Relaxed point defects in HgGa4As4S (I-4)

Each is one defect in a periodic cell, named by the atoms that it adds and removes. Nearby atoms may have rearranged, and its site needn't be the most stable one. Unless it was free, the lattice is the bulk crystal's, which may come from another functional.

S in place of one Ga atom (As20Ga19Hg5S6, charge +2, atomic moments summing to 0.6 μB), relaxed in r2SCAN:
50
Lattice="0 9.034 -5.719 9.034 0 -5.719 -4.517 -4.517 -8.5785" pbc="T T T"
Hg 4.508 4.51 -19.924
Ga 1.853 3.611 -17.2
S 0.008 4.471 -15.764
As 3.551 2.614 -15.748
Ga -0.959 2.731 -14.286
Hg 4.566 4.563 -14.349
Ga 2.698 0.941 -14.196
As 0.896 1.987 -12.946
As 6.372 3.557 -12.767
As 2.629 5.438 -12.778
As 2.626 -3.505 -12.749
S 4.306 0.182 -12.67
As -2.634 3.502 -12.69
Hg 0.168 -0.057 -11.578
Ga 7.233 5.438 -11.474
Ga 3.631 7.235 -11.459
Ga 3.61 -1.675 -11.446
Ga -3.702 1.717 -11.383
Ga 5.3 1.864 -11.352
Ga 1.767 3.634 -11.393
Ga -1.869 5.429 -11.444
As -3.452 -2.728 -10.138
As 5.451 -2.535 -10.1
As 5.478 6.433 -10.103
As -1.806 0.787 -10.034
As 3.524 2.713 -9.982
S -0.068 4.518 -9.993
As 1.898 -0.951 -9.893
As 7.104 1.005 -9.896
S -2.498 -1.105 -8.782
Ga 0.996 -2.813 -8.668
Ga 6.329 -0.864 -8.574
Ga 2.721 0.922 -8.576
Ga 0.88 6.302 -8.577
Ga -0.944 2.67 -8.525
Ga 8.138 2.771 -8.535
Hg 4.573 4.589 -8.517
As -0.837 -1.94 -7.32
As 0.941 1.907 -7.229
As -0.934 7.173 -7.225
S 4.514 -0.001 -7.144
As 2.605 5.486 -7.073
As 6.451 3.606 -7.01
Hg -0.092 0.066 -5.73
Ga 5.455 1.783 -5.747
Ga 1.794 3.633 -5.744
As 3.582 2.598 -4.427
As 1.844 -0.994 -4.285
S -0.011 4.499 -4.283
Ga 2.811 0.826 -2.991

As in place of one Hg atom (As21Ga20Hg4S5, charge +3), relaxed in r2SCAN:
50
Lattice="0 9.034 -5.719 9.034 0 -5.719 -4.517 -4.517 -8.5785" pbc="T T T"
Ga 1.844 3.542 -17.173
As 3.561 2.619 -15.761
S 0.044 4.499 -15.771
As 5.527 6.432 -15.733
Ga -0.902 2.709 -14.383
Ga 2.66 0.924 -14.276
As -4.5 4.518 -14.284
Hg 4.507 4.529 -14.267
S 4.519 0.054 -12.864
As 0.882 1.945 -12.927
As 2.739 -3.575 -12.829
As -2.686 3.589 -12.833
As 6.454 3.616 -12.802
As 2.604 5.474 -12.798
Ga 3.75 -1.726 -11.406
Hg 0.015 0.008 -11.448
Ga -3.704 1.755 -11.419
Ga 5.418 1.88 -11.421
Ga 1.777 3.655 -11.445
Ga -1.789 5.524 -11.448
Ga 3.624 7.218 -11.446
Ga 7.262 5.393 -11.349
As 3.537 2.621 -10.112
As 5.461 6.406 -10.086
As -3.581 -2.71 -10.027
As 1.911 -1 -9.993
As -1.917 0.943 -9.977
As 7.145 0.964 -9.968
S -0.055 4.536 -10.002
Ga 2.717 0.875 -8.652
Ga 0.921 -2.726 -8.598
Ga 6.306 -0.794 -8.564
Ga -0.903 2.704 -8.568
Hg 4.5 4.496 -8.604
Ga 0.958 6.311 -8.575
Ga -2.739 -0.861 -8.542
Ga 8.031 2.68 -8.523
As -0.933 -1.879 -7.279
As 0.973 1.879 -7.28
S 4.5 -0.007 -7.147
As 2.607 5.412 -7.065
As -0.916 7.21 -7.144
As 6.366 3.579 -7.028
Hg 0.007 0.023 -5.763
Ga 5.39 1.77 -5.742
Ga 1.821 3.544 -5.728
As 3.575 2.573 -4.31
As 1.88 -0.984 -4.25
S 0.014 4.43 -4.22
Ga 2.751 0.788 -2.882

As in place of one Ga atom (As21Ga19Hg5S5, charge +1, atomic moments summing to 0.6 μB), relaxed in r2SCAN:
50
Lattice="0 9.034 -5.719 9.034 0 -5.719 -4.517 -4.517 -8.5785" pbc="T T T"
Ga 1.851 3.613 -17.2
As 3.565 2.609 -15.78
S 0.014 4.478 -15.749
Hg 4.511 -4.492 -14.27
Ga -0.949 2.732 -14.277
Hg 4.56 4.55 -14.347
Ga 2.679 0.943 -14.25
As 0.909 1.967 -12.947
As 2.622 -3.524 -12.776
As 6.393 3.555 -12.783
As 2.637 5.438 -12.785
S 4.286 0.16 -12.664
As -2.645 3.543 -12.744
Hg 0.129 -0.061 -11.546
Ga 7.236 5.427 -11.476
Ga 3.595 -1.74 -11.411
Ga -3.654 1.757 -11.408
Ga 5.352 1.866 -11.356
Ga 1.775 3.634 -11.408
Ga -1.838 5.42 -11.446
Ga 3.631 7.223 -11.442
As -3.479 -2.691 -10.168
As 5.471 -2.554 -10.103
As 5.487 6.426 -10.103
As -1.823 0.866 -10.009
As 3.529 2.679 -10.014
S -0.052 4.504 -9.989
As 1.896 -0.96 -9.888
As 7.121 0.988 -9.912
Ga 0.97 -2.795 -8.627
As -2.679 -0.977 -8.629
Ga 6.332 -0.872 -8.581
Ga 2.724 0.909 -8.572
Ga 8.151 2.752 -8.557
Ga 0.885 6.305 -8.567
Ga -0.919 2.679 -8.537
Hg 4.561 4.567 -8.539
As -0.857 -1.951 -7.274
As 0.956 1.905 -7.226
As -0.943 7.155 -7.229
S 4.517 -0.01 -7.141
As 2.613 5.483 -7.073
As 6.452 3.584 -7.038
Hg -0.048 0.035 -5.728
Ga 5.441 1.793 -5.735
Ga 1.793 3.635 -5.744
As 3.571 2.601 -4.425
As 1.872 -0.991 -4.255
S -0.004 4.51 -4.29
Ga 2.808 0.838 -2.965

Hg in place of one S atom (As20Ga20Hg6S4, charge +2), relaxed in r2SCAN:
50
Lattice="0 9.034 -5.719 9.034 0 -5.719 -4.517 -4.517 -8.5785" pbc="T T T"
Ga 1.745 3.586 -17.184
As 3.575 2.67 -15.853
S -0.019 4.496 -15.717
Ga 2.446 1.038 -14.539
Hg 4.524 -4.475 -14.296
Ga -0.959 2.733 -14.305
Hg 4.522 4.53 -14.288
Hg 4.534 0.015 -12.902
As 0.898 1.944 -12.95
As 2.578 -3.617 -12.805
As -2.653 3.558 -12.792
As 6.469 3.64 -12.825
As 2.648 5.464 -12.782
Hg 0.042 -0.019 -11.498
Ga -3.636 1.78 -11.459
Ga 1.795 3.642 -11.458
Ga -1.803 5.387 -11.465
Ga 7.267 5.488 -11.467
Ga 3.633 7.229 -11.421
Ga 3.478 -2.112 -11.167
Ga 5.553 2.114 -11.211
As -3.532 -2.638 -10.129
As 5.528 -2.588 -10.072
As 3.506 2.566 -10.078
As 5.468 6.386 -10.097
As -1.877 0.994 -9.969
S -0.005 4.514 -10.016
As 1.838 -0.982 -9.866
As 7.191 0.977 -9.904
Ga -2.4 -1.015 -8.818
Ga 6.327 -0.852 -8.56
Ga -0.856 2.722 -8.58
Ga 8.188 2.766 -8.57
Hg 4.464 4.512 -8.6
Ga 0.894 6.316 -8.591
Ga 0.895 -2.784 -8.535
Ga 2.737 0.847 -8.545
As -0.903 -1.919 -7.186
As 0.976 1.91 -7.245
As -0.922 7.178 -7.248
S 4.525 -0.005 -7.118
As 6.408 3.529 -7.092
As 2.599 5.469 -7.081
Hg 0.038 0.04 -5.729
Ga 5.384 1.818 -5.69
Ga 1.802 3.624 -5.739
As 3.537 2.61 -4.369
S 0 4.526 -4.306
As 1.901 -0.978 -4.229
Ga 2.737 0.854 -2.905

Hg in place of one S atom (As20Ga20Hg6S4, charge -2), relaxed in r2SCAN:
50
Lattice="0 9.034 -5.719 9.034 0 -5.719 -4.517 -4.517 -8.5785" pbc="T T T"
Ga 1.729 3.532 -17.167
As 3.458 2.561 -15.771
S -0.043 4.49 -15.706
Hg 4.63 4.429 -14.373
Hg 4.492 -4.383 -14.338
Ga -1.057 2.794 -14.238
Ga 2.564 0.964 -14.118
Hg 4.526 0.025 -12.876
As 0.768 1.999 -12.92
As 2.464 -3.706 -12.838
As 6.584 3.701 -12.811
As 2.742 5.393 -12.811
As -2.758 3.6 -12.718
Ga 3.542 -1.931 -11.646
Ga 5.536 1.929 -11.602
Ga 7.316 5.542 -11.474
Ga 3.661 7.203 -11.464
Hg 0.022 -0.004 -11.403
Ga 1.822 3.61 -11.441
Ga -1.805 5.439 -11.417
Ga -3.654 1.791 -11.329
As 5.41 -2.602 -10.137
As -3.45 -2.539 -10.069
As 3.624 2.582 -10.147
As 5.464 6.34 -10.102
As 1.93 -1.063 -9.974
S 0.024 4.52 -9.989
As -1.893 0.914 -9.878
As 7.144 1.073 -9.928
Ga 6.308 -0.855 -8.7
Ga 2.739 0.846 -8.689
Ga 1.011 -2.793 -8.551
Ga -0.837 2.705 -8.592
Hg 4.443 4.463 -8.571
Ga 0.893 6.341 -8.586
Ga 8.161 2.743 -8.463
Ga -2.557 -0.959 -8.385
As 1.018 1.876 -7.271
As -0.941 7.249 -7.297
As -0.766 -1.991 -7.178
S 4.508 -0.024 -7.184
As 2.58 5.506 -7.056
As 6.38 3.618 -7.035
Ga 5.374 1.805 -5.768
Hg -0.017 0.046 -5.684
Ga 1.787 3.627 -5.743
As 3.552 2.626 -4.392
S 0.004 4.538 -4.263
As 1.941 -0.975 -4.246
Ga 2.709 0.891 -2.908

Hg in place of one S atom (As20Ga20Hg6S4, charge -4), relaxed in r2SCAN:
50
Lattice="0 9.034 -5.719 9.034 0 -5.719 -4.517 -4.517 -8.5785" pbc="T T T"
Ga 1.769 3.644 -17.297
As 3.479 2.647 -15.903
S -0.036 4.502 -15.749
As 5.417 6.346 -15.711
Hg 4.435 -4.314 -14.273
Ga 2.75 0.949 -14.329
Hg 4.704 4.304 -14.269
Ga -1.018 2.818 -14.241
As 0.898 1.979 -13.092
Hg 4.515 -0.011 -12.954
As 2.508 -3.468 -12.757
As 2.72 5.341 -12.829
As -2.724 3.644 -12.746
As 6.53 3.489 -12.637
Hg 0.117 0.057 -11.533
Ga 1.791 3.552 -11.464
Ga 7.306 5.452 -11.493
Ga 3.653 7.164 -11.514
Ga 3.636 -1.688 -11.41
Ga 5.42 1.656 -11.4
Ga -3.605 1.833 -11.36
Ga -1.849 5.475 -11.393
As -3.396 -2.595 -10.116
As 3.53 2.594 -10.078
As 5.481 6.379 -10.143
As -1.786 0.944 -9.997
S -0.008 4.518 -9.977
As 1.838 -1.045 -9.869
As 7.169 1.001 -9.814
Ga -2.659 -0.865 -8.555
Ga 6.342 -0.925 -8.612
Ga 2.664 0.864 -8.619
Ga -0.894 2.693 -8.557
Hg 4.4 4.522 -8.634
Ga 0.891 6.339 -8.586
Ga 0.943 -2.789 -8.476
Ga 8.194 2.701 -8.432
As -0.9 -1.964 -7.22
S 4.512 -0.018 -7.173
As 0.96 1.893 -7.203
As 6.349 3.645 -7.158
As -0.901 7.222 -7.211
As 2.576 5.53 -7.043
Ga 5.418 1.872 -5.791
Hg -0.086 -0.006 -5.694
Ga 1.779 3.647 -5.727
As 3.567 2.628 -4.417
As 1.937 -1.01 -4.301
S 0.023 4.524 -4.24
Ga 2.726 0.852 -2.973

Hg in place of one S atom (As20Ga20Hg6S4, charge +1, atomic moments summing to 0.5 μB), relaxed in r2SCAN:
50
Lattice="0 9.034 -5.719 9.034 0 -5.719 -4.517 -4.517 -8.5785" pbc="T T T"
Ga 1.737 3.548 -17.154
As 3.551 2.612 -15.802
S -0.022 4.49 -15.69
Ga 2.477 0.928 -14.452
Hg 4.528 -4.432 -14.313
Ga -0.967 2.725 -14.29
Hg 4.522 4.517 -14.302
As 0.893 1.935 -12.946
As 2.549 -3.674 -12.797
Hg 4.526 -0.007 -12.813
As -2.665 3.573 -12.785
As 6.502 3.686 -12.828
As 2.648 5.457 -12.774
Hg 0.048 -0.023 -11.476
Ga 1.824 3.616 -11.452
Ga 7.294 5.513 -11.462
Ga 3.424 -1.976 -11.352
Ga -3.644 1.799 -11.437
Ga 5.618 1.983 -11.386
Ga -1.837 5.418 -11.443
Ga 3.639 7.229 -11.421
As -3.504 -2.561 -10.08
As 5.43 -2.58 -10.115
As 3.585 2.521 -10.145
As 5.468 6.364 -10.095
As -1.852 1.03 -9.978
S 0.009 4.534 -10.023
As 1.826 -1.008 -9.855
As 7.214 0.99 -9.899
Ga -2.433 -0.897 -8.716
Ga 6.316 -0.873 -8.615
Ga 2.733 0.86 -8.592
Ga -0.845 2.765 -8.587
Hg 4.435 4.478 -8.63
Ga 0.892 6.332 -8.588
Ga 0.887 -2.783 -8.514
Ga 8.187 2.762 -8.54
As 0.985 1.912 -7.258
As -0.926 7.211 -7.258
As -0.903 -1.911 -7.167
S 4.513 -0.025 -7.142
As 6.365 3.499 -7.103
As 2.594 5.465 -7.084
Hg 0.057 0.04 -5.716
Ga 5.379 1.763 -5.699
Ga 1.805 3.618 -5.736
As 3.548 2.607 -4.367
S 0.01 4.531 -4.292
As 1.926 -0.959 -4.208
Ga 2.736 0.883 -2.871

Hg in place of one S atom (As20Ga20Hg6S4, charge -1, atomic moments summing to 0.6 μB), relaxed in r2SCAN:
50
Lattice="0 9.034 -5.719 9.034 0 -5.719 -4.517 -4.517 -8.5785" pbc="T T T"
Ga 1.738 3.523 -17.142
As 3.488 2.541 -15.754
S -0.033 4.485 -15.69
Hg 4.577 4.471 -14.369
Hg 4.516 -4.377 -14.332
Ga -1.019 2.755 -14.258
Ga 2.524 0.859 -14.225
As 0.819 1.963 -12.939
As 2.496 -3.708 -12.813
Hg 4.527 0.021 -12.827
As 6.551 3.713 -12.828
As 2.704 5.414 -12.79
As -2.724 3.586 -12.749
Ga 3.422 -1.892 -11.559
Ga 5.642 1.908 -11.545
Ga 1.832 3.594 -11.451
Ga 7.313 5.536 -11.468
Hg 0.031 -0.013 -11.44
Ga -3.656 1.799 -11.366
Ga -1.839 5.443 -11.437
Ga 3.647 7.209 -11.435
As 5.382 -2.571 -10.158
As 3.633 2.519 -10.182
As 5.468 6.346 -10.096
As -3.451 -2.5 -10.039
S 0.022 4.543 -10.017
As 1.857 -1.05 -9.904
As -1.854 0.991 -9.935
As 7.208 1.041 -9.9
Ga 6.31 -0.87 -8.68
Ga 2.731 0.849 -8.659
Ga -0.834 2.761 -8.599
Hg 4.423 4.451 -8.625
Ga 0.888 6.343 -8.586
Ga 0.95 -2.8 -8.517
Ga -2.498 -0.842 -8.488
Ga 8.187 2.754 -8.474
As 1.004 1.898 -7.274
As -0.935 7.248 -7.278
As -0.825 -1.95 -7.17
S 4.5 -0.043 -7.174
As 6.343 3.539 -7.082
As 2.585 5.484 -7.076
Hg 0.034 0.041 -5.697
Ga 5.37 1.752 -5.745
Ga 1.798 3.622 -5.741
As 3.555 2.613 -4.383
S 0.01 4.537 -4.272
As 1.944 -0.958 -4.21
Ga 2.721 0.907 -2.871

Hg in place of one S atom (As20Ga20Hg6S4, charge -3, atomic moments summing to 0.6 μB), relaxed in r2SCAN:
50
Lattice="0 9.034 -5.719 9.034 0 -5.719 -4.517 -4.517 -8.5785" pbc="T T T"
Ga 1.74 3.587 -17.226
As 3.462 2.608 -15.836
As 5.414 6.394 -15.793
S -0.04 4.499 -15.724
Hg 4.465 -4.354 -14.309
Hg 4.67 4.377 -14.33
Ga 2.653 0.961 -14.22
Ga -1.041 2.805 -14.239
As 0.829 1.986 -13.006
Hg 4.518 0.02 -12.909
As 2.482 -3.599 -12.803
As 2.73 5.36 -12.822
As -2.743 3.621 -12.731
As 6.56 3.616 -12.724
Ga 3.578 -1.823 -11.55
Hg 0.056 0.03 -11.461
Ga 5.504 1.809 -11.511
Ga 1.806 3.576 -11.45
Ga 7.316 5.511 -11.477
Ga 3.656 7.174 -11.488
Ga -1.825 5.456 -11.405
Ga -3.636 1.813 -11.341
As -3.426 -2.563 -10.087
As 3.584 2.578 -10.123
As 5.47 6.356 -10.116
S 0.011 4.516 -9.981
As 1.885 -1.058 -9.929
As -1.852 0.927 -9.925
As 7.166 1.045 -9.87
Ga 6.323 -0.885 -8.665
Ga 2.705 0.85 -8.662
Ga -0.869 2.702 -8.571
Hg 4.42 4.478 -8.603
Ga 0.894 6.338 -8.585
Ga 0.981 -2.79 -8.516
Ga -2.608 -0.923 -8.449
Ga 8.178 2.733 -8.443
As -0.922 7.239 -7.261
As -0.825 -1.977 -7.193
S 4.507 -0.027 -7.181
As 0.993 1.885 -7.245
As 6.361 3.63 -7.09
As 2.58 5.516 -7.05
Ga 5.392 1.828 -5.782
Hg -0.04 0.026 -5.688
Ga 1.788 3.634 -5.737
As 3.56 2.624 -4.401
As 1.944 -0.994 -4.27
S 0.017 4.534 -4.254
Ga 2.712 0.873 -2.935

Hg in place of one As atom (As19Ga20Hg6S5, charge +1), relaxed in r2SCAN:
50
Lattice="0 9.034 -5.719 9.034 0 -5.719 -4.517 -4.517 -8.5785" pbc="T T T"
Ga 1.817 3.51 -17.18
As 3.568 2.478 -15.793
S 0.021 4.46 -15.714
As 5.543 6.398 -15.74
Hg 4.233 4.566 -14.479
Ga 2.694 0.79 -14.275
Ga -0.873 2.694 -14.28
As 0.979 1.895 -12.933
S 4.432 -0.213 -12.841
As -2.585 3.555 -12.777
As 2.605 -3.63 -12.733
Hg 6.409 3.394 -12.694
As 2.628 5.461 -12.699
Ga 7.465 5.517 -11.625
Ga 5.13 1.625 -11.492
Hg 0.069 0.027 -11.37
Ga -3.564 1.804 -11.413
Ga 1.848 3.566 -11.413
Ga -1.78 5.402 -11.446
Ga 3.714 7.239 -11.406
Ga 3.605 -1.918 -11.332
As 5.585 6.315 -10.191
As -3.534 -2.555 -10.125
As 7.032 0.994 -9.986
As 3.492 2.526 -9.98
S 0.079 4.602 -10.022
As 1.905 -1.008 -9.844
As -1.864 1.046 -9.825
Ga -0.63 2.814 -8.667
Ga -2.694 -0.888 -8.566
Ga 6.358 -0.841 -8.573
Ga 8.124 2.711 -8.603
Hg 4.553 4.505 -8.637
Ga 0.992 6.401 -8.566
Hg -4.441 -4.37 -8.507
Ga 0.898 -2.784 -8.532
Ga 2.677 0.841 -8.477
As -0.819 7.324 -7.269
As -0.941 -1.924 -7.214
S 4.543 -0.002 -7.089
As 0.942 1.897 -7.101
As 6.403 3.506 -7.074
As 2.673 5.46 -7.091
Ga 5.431 1.798 -5.652
Ga 1.854 3.652 -5.695
Hg -0.051 -0.044 -5.621
As 3.595 2.657 -4.31
S 0.052 4.545 -4.29
As 1.984 -0.921 -4.233
Ga 2.758 0.916 -2.852

Hg in place of one As atom (As19Ga20Hg6S5, charge +3), relaxed in r2SCAN:
50
Lattice="0 9.034 -5.719 9.034 0 -5.719 -4.517 -4.517 -8.5785" pbc="T T T"
Ga 1.813 3.603 -17.094
As 3.585 2.514 -15.777
As 5.549 6.419 -15.794
S 0.009 4.498 -15.694
Hg 4.259 4.617 -14.507
Hg 4.533 -4.452 -14.258
Ga 2.709 0.85 -14.259
Ga -0.882 2.721 -14.284
As 0.959 1.895 -12.945
S 4.507 -0.094 -12.834
As -2.609 3.558 -12.8
As 2.605 -3.612 -12.744
Hg 6.454 3.554 -12.726
As 2.649 5.49 -12.726
Ga 1.827 3.596 -11.486
Ga -1.775 5.39 -11.466
Ga 3.619 -1.891 -11.373
Hg 0.082 -0.027 -11.448
Ga -3.581 1.826 -11.431
Ga 3.679 7.275 -11.417
Ga 7.414 5.778 -11.273
Ga 5.201 1.443 -11.171
As -3.568 -2.614 -10.11
As 7.206 0.948 -9.96
As 3.517 2.639 -10.014
S 0.052 4.532 -10.041
As 5.463 6.401 -10.033
As 1.918 -0.986 -9.896
As -1.903 0.909 -9.938
Ga -0.596 2.578 -8.854
Ga 0.919 -2.748 -8.559
Ga -2.7 -0.948 -8.567
Ga 6.308 -0.864 -8.575
Ga 8.12 2.743 -8.557
Ga 0.992 6.307 -8.596
Ga 2.721 0.852 -8.549
Hg 4.581 4.487 -8.496
As -0.879 7.189 -7.313
As -0.934 -1.945 -7.237
As 0.972 1.903 -7.172
S 4.547 0.014 -7.111
As 2.653 5.472 -7.067
As 6.438 3.517 -7.011
Hg 0.048 -0.087 -5.752
Ga 1.836 3.656 -5.718
Ga 5.412 1.798 -5.638
As 3.542 2.617 -4.329
S 0.002 4.542 -4.291
As 1.948 -0.952 -4.215
Ga 2.732 0.886 -2.842

Hg in place of one As atom (As19Ga20Hg6S5, charge -1), relaxed in r2SCAN:
50
Lattice="0 9.034 -5.719 9.034 0 -5.719 -4.517 -4.517 -8.5785" pbc="T T T"
Ga 1.781 3.627 -17.101
As 3.593 2.481 -15.846
As 5.579 6.425 -15.795
S -0.007 4.53 -15.664
Hg 4.296 4.562 -14.554
Ga 2.722 0.813 -14.303
Ga -0.883 2.696 -14.272
As 0.998 1.896 -12.963
S 4.471 -0.15 -12.876
As -2.591 3.553 -12.773
As 2.688 5.462 -12.751
As 2.627 -3.599 -12.745
Hg 6.455 3.502 -12.738
Hg 0.078 -0.086 -11.519
Ga 5.169 1.8 -11.503
Ga -1.73 5.414 -11.478
Ga 3.655 -1.857 -11.394
Ga -3.526 1.731 -11.441
Ga 1.844 3.6 -11.441
Ga 7.22 5.476 -11.433
Ga 3.652 7.253 -11.371
As -3.545 -2.572 -10.123
S 0.106 4.595 -10.098
As -1.783 0.909 -10.003
As 7.001 1.02 -9.97
As 3.461 2.54 -9.992
As 5.488 6.478 -10.019
As 1.929 -0.986 -9.904
Ga -0.943 2.865 -8.759
Hg -4.459 -4.445 -8.565
Ga -2.674 -0.872 -8.627
Ga 6.372 -0.845 -8.567
Ga 8.127 2.72 -8.608
Hg 4.51 4.504 -8.641
Ga 0.927 -2.72 -8.524
Ga 2.622 0.87 -8.483
Ga 0.906 6.381 -8.544
As 0.828 1.949 -7.26
As -0.932 -1.876 -7.229
As -0.917 7.219 -7.194
S 4.517 -0.03 -7.122
As 6.397 3.516 -7.088
As 2.627 5.47 -7.082
Ga 1.768 3.612 -5.771
Hg -0.078 0.076 -5.672
Ga 5.435 1.755 -5.704
As 3.558 2.585 -4.437
S 0.027 4.535 -4.278
As 1.877 -0.918 -4.227
Ga 2.725 0.92 -2.885

Hg in place of one As atom (As19Ga20Hg6S5, charge -3), loosely relaxed in r2SCAN:
50
Lattice="0 9.034 -5.719 9.034 0 -5.719 -4.517 -4.517 -8.5785" pbc="T T T"
Ga 1.753 3.616 -17.14
As 3.561 2.622 -15.834
As 5.499 6.428 -15.777
S -0.033 4.526 -15.663
Ga 2.722 0.898 -14.368
Ga -0.9 2.697 -14.254
Hg 4.755 4.404 -14.273
As 0.987 1.895 -12.963
S 4.435 -0.074 -12.922
As 2.69 5.43 -12.878
As 2.629 -3.573 -12.73
As -2.591 3.561 -12.734
Hg 6.566 3.434 -12.57
Hg 0.052 -0.057 -11.48
Ga 1.866 3.637 -11.481
Ga 3.657 -1.803 -11.392
Ga 5.293 1.72 -11.448
Ga -3.568 1.768 -11.367
Ga 7.278 5.425 -11.379
Ga -1.778 5.458 -11.435
Ga 3.616 7.172 -11.424
As -3.522 -2.576 -10.102
S 0.1 4.583 -10.085
As 5.477 6.455 -10.067
As -1.791 0.961 -9.954
As 3.483 2.51 -10.046
As 1.916 -0.988 -9.896
As 7.029 0.918 -9.851
Hg 4.537 4.459 -8.679
Ga -2.705 -0.831 -8.611
Ga 8.145 2.685 -8.58
Ga -0.907 2.864 -8.641
Hg -4.463 -4.444 -8.543
Ga 0.885 -2.707 -8.501
Ga 6.424 -0.963 -8.503
Ga 2.71 0.845 -8.464
Ga 0.936 6.327 -8.532
As -0.986 -1.855 -7.222
As 0.926 1.908 -7.245
S 4.585 -0.082 -7.093
As 6.414 3.526 -7.084
As 2.667 5.435 -7.066
As -0.858 7.139 -7.128
Hg -0.089 0.09 -5.672
Ga 5.457 1.749 -5.708
Ga 1.784 3.589 -5.731
As 3.585 2.567 -4.41
As 1.878 -0.958 -4.228
S 0.087 4.525 -4.189
Ga 2.726 0.884 -2.884

Hg in place of one As atom (As19Ga20Hg6S5, charge +2, atomic moments summing to 0.6 μB), relaxed in r2SCAN:
50
Lattice="0 9.034 -5.719 9.034 0 -5.719 -4.517 -4.517 -8.5785" pbc="T T T"
Ga 1.822 3.556 -17.131
As 3.581 2.492 -15.776
As 5.545 6.413 -15.768
S 0.018 4.48 -15.703
Hg 4.256 4.59 -14.49
Ga 2.701 0.816 -14.257
Ga -0.877 2.71 -14.281
Hg 4.559 -4.405 -14.235
As 0.97 1.901 -12.935
S 4.476 -0.155 -12.842
As -2.599 3.558 -12.789
As 2.602 -3.616 -12.732
Hg 6.449 3.456 -12.694
As 2.646 5.478 -12.714
Ga -1.779 5.396 -11.453
Ga 7.411 5.631 -11.457
Ga 3.614 -1.893 -11.358
Hg 0.075 -0.001 -11.413
Ga 5.203 1.575 -11.367
Ga -3.581 1.813 -11.432
Ga 1.844 3.587 -11.446
Ga 3.699 7.259 -11.408
As -3.552 -2.588 -10.121
As 5.523 6.359 -10.103
As 7.114 0.974 -9.967
As 3.51 2.577 -10.001
S 0.065 4.562 -10.028
As 1.909 -0.998 -9.872
As -1.893 0.969 -9.89
Ga -0.609 2.673 -8.781
Ga -2.697 -0.928 -8.566
Ga 6.331 -0.851 -8.572
Ga 8.119 2.729 -8.575
Hg 4.559 4.491 -8.567
Ga 0.99 6.356 -8.576
Ga 0.912 -2.766 -8.546
Ga 2.698 0.846 -8.517
As -0.847 7.269 -7.287
As -0.935 -1.936 -7.222
S 4.541 0.01 -7.1
As 0.954 1.898 -7.136
As 2.662 5.467 -7.076
As 6.416 3.515 -7.04
Hg -0.012 -0.066 -5.68
Ga 1.841 3.657 -5.707
Ga 5.421 1.798 -5.644
As 3.566 2.637 -4.322
S 0.019 4.539 -4.294
As 1.964 -0.937 -4.225
Ga 2.745 0.899 -2.849

Hg in place of one As atom (As19Ga20Hg6S5, charge -2, atomic moments summing to 0.5 μB), loosely relaxed in r2SCAN:
50
Lattice="0 9.034 -5.719 9.034 0 -5.719 -4.517 -4.517 -8.5785" pbc="T T T"
Ga 1.777 3.613 -17.112
As 3.578 2.525 -15.843
As 5.556 6.431 -15.783
S -0.004 4.52 -15.653
Hg 4.532 4.464 -14.424
Ga 2.731 0.845 -14.316
Ga -0.88 2.691 -14.25
S 4.464 -0.123 -12.881
As 1.003 1.892 -12.948
As 2.7 5.445 -12.806
As 2.644 -3.597 -12.725
Hg 6.465 3.492 -12.681
As -2.578 3.551 -12.738
Hg 0.069 -0.071 -11.484
Ga 5.243 1.761 -11.468
Ga 1.875 3.616 -11.452
Ga -1.737 5.435 -11.451
Ga 3.662 -1.84 -11.377
Ga -3.535 1.736 -11.396
Ga 7.265 5.422 -11.385
Ga 3.643 7.21 -11.386
As -3.521 -2.585 -10.096
S 0.121 4.588 -10.087
As -1.778 0.937 -9.96
As 3.483 2.516 -10.003
As 5.493 6.458 -10.033
As 1.932 -0.988 -9.888
As 7.027 0.967 -9.902
Ga -0.925 2.884 -8.691
Ga -2.68 -0.857 -8.608
Ga 8.147 2.69 -8.573
Hg 4.529 4.477 -8.647
Hg -4.449 -4.461 -8.546
Ga 0.92 -2.718 -8.509
Ga 6.414 -0.905 -8.522
Ga 2.664 0.856 -8.454
Ga 0.928 6.351 -8.526
As -0.943 -1.869 -7.22
As 0.871 1.933 -7.237
S 4.561 -0.058 -7.095
As 6.413 3.514 -7.07
As 2.655 5.449 -7.061
As -0.883 7.161 -7.142
Hg -0.071 0.075 -5.661
Ga 5.46 1.742 -5.689
Ga 1.792 3.592 -5.738
As 3.587 2.57 -4.407
As 1.888 -0.943 -4.214
S 0.073 4.51 -4.218
Ga 2.737 0.895 -2.871

Hg in place of one Ga atom (As20Ga19Hg6S5, charge -1), loosely relaxed in r2SCAN:
50
Lattice="0 9.034 -5.719 9.034 0 -5.719 -4.517 -4.517 -8.5785" pbc="T T T"
Ga 1.809 3.635 -17.165
As 3.564 2.6 -15.828
S 0.004 4.524 -15.715
Ga 2.698 0.913 -14.304
Ga -0.92 2.761 -14.271
Hg 4.582 4.491 -14.345
As 0.948 1.945 -12.972
As 2.61 -3.548 -12.787
S 4.344 0.064 -12.76
As 6.414 3.52 -12.765
As -2.658 3.627 -12.826
As 2.694 5.424 -12.803
Hg 0.014 0.05 -11.451
Ga -3.605 1.855 -11.465
Ga 7.232 5.389 -11.456
Ga 3.575 -1.767 -11.404
Ga 5.34 1.785 -11.414
Ga 1.817 3.623 -11.441
Ga -1.771 5.404 -11.423
Ga 3.642 7.201 -11.437
As -3.595 -2.69 -10.206
As 5.465 -2.606 -10.118
As 5.497 6.428 -10.091
As 7.093 0.938 -9.964
As -1.866 1.079 -10.007
As 3.546 2.639 -10.04
S 0.03 4.522 -9.974
As 1.863 -0.968 -9.89
Hg -2.66 -0.906 -8.586
Ga 6.318 -0.911 -8.607
Ga 2.704 0.894 -8.577
Ga -0.885 2.736 -8.573
Ga 8.122 2.686 -8.609
Hg 4.534 4.552 -8.554
Ga 0.914 6.321 -8.557
Ga 0.937 -2.746 -8.505
As 0.954 1.908 -7.214
As -0.969 7.097 -7.244
As -0.84 -1.967 -7.121
S 4.518 -0.017 -7.138
As 6.433 3.552 -7.069
As 2.623 5.49 -7.047
Hg 8.98 0.029 -5.786
Hg 0.029 0.009 -5.684
Ga 5.407 1.808 -5.707
Ga 1.81 3.627 -5.725
As 3.57 2.623 -4.363
S -0.001 4.516 -4.292
As 1.941 -0.992 -4.215
Ga 2.716 0.876 -2.905
